Computed properties of AgHfZn4 (P6/mmm)

This crystal was built from MgHfZn4 (P6/mmm; itself a constructed crystal) by replacing Mg by Ag.

Method
Our DFT code relaxed the cell in r2SCAN, with our DFT code's soft PAW datasets, plane waves to 500 eV, Gaussian smearing of 0.1 eV. A copy was also relaxed with PBEsol (our DFT code).

Computing times, on virtual CPUs of a shared AMD EPYC server
Method | k-points | One run
r2SCAN (our DFT code) | 11×11×7 | 50 s on 1 CPU
PBEsol (our DFT code) | 11×11×7 | 23 s on 1 CPU
rMS-RPBEl (VASP) | 11×11×7 | not given
r2SCAN+D3(BJ)-ATM (our DFT code) | 11×11×7 | 34 s on 1 CPU
HSE06 (our DFT code) | 9×9×6 | 46 s on 6 CPUs
One run is the wall time to compute the 6-atom cell from scratch, at fixed geometry with those k-points, plus any analysis of its bands, orbitals and charges, which differs between methods.

The plasma energy is the unscreened one, from the bands' slopes on the Fermi surface, which was sampled on a fine grid of its own, and not on the k-mesh. It is not the plasmon's energy, which is shifted by transitions between bands. Among metals that have been measured, Drude fits to optical data mostly come within 10% of such values for simple and noble metals. They are up to about 40% lower for transition metals and their compounds, and lower still for strongly correlated ones. The mean over directions is a root mean square. Spin-orbit coupling can matter with Hf: in tests on metals with 5d elements, it lowered the plasma energy by 5% typically and 17% at most. The product ρλ of resistivity and mean free path follows from the Fermi surface alone, which was sampled on a fine grid of its own, and not on the k-mesh. It assumes one mean free path λ for all electrons, and gives neither ρ nor λ by itself. The smaller it is, the less resistivity a thin film's or wire's surfaces add. As a guide to real films it is rough: among metals that have been measured, fits to resistivity against thickness match it for some, and are larger for most, at times tenfold. The mean over directions is a harmonic one, and can be far from the value in any one direction: here the values in the basal plane and along c differ by a factor of up to 1.6. Spin-orbit coupling can matter with Hf: in tests on W and Pt, it raised ρλ by 10 to 25%.

Structure
The crystal is hexagonal (P6/mmm). Its primitive cell in extended XYZ format, in Å:
6
Lattice="4.2874 0 0 -2.1437 3.713 0 0 0 6.0014" pbc="T T T"
Ag 0 0 0
Zn 0 2.475 1.513
Zn 2.144 1.238 4.489
Zn 2.144 1.238 1.513
Zn 0 2.475 4.489
Hf 0 0 3.001

Stability
At 0 K, PBEsol finds an imaginary vibration in a supercell of 384 atoms, which may only come from too few k-points, though PBEsol in the program VASP finds no imaginary vibration at the zone centre.

Properties
Property | r2SCAN | PBEsol
Formation energy (eV/atom) | −0.146 | −0.153
Volume per atom (Å³) | 15.92 | 15.55
Drude plasma energy (mean over directions), in eV | 5.76 | 5.69
Resistivity times mean free path, ρλ (mean over directions), in 10⁻¹⁶ Ω m² | 11.6 | 11.3

It has no band gap in r2SCAN, and the states at the Fermi level are mainly Hf d and Zn p. It has none in HSE06 either.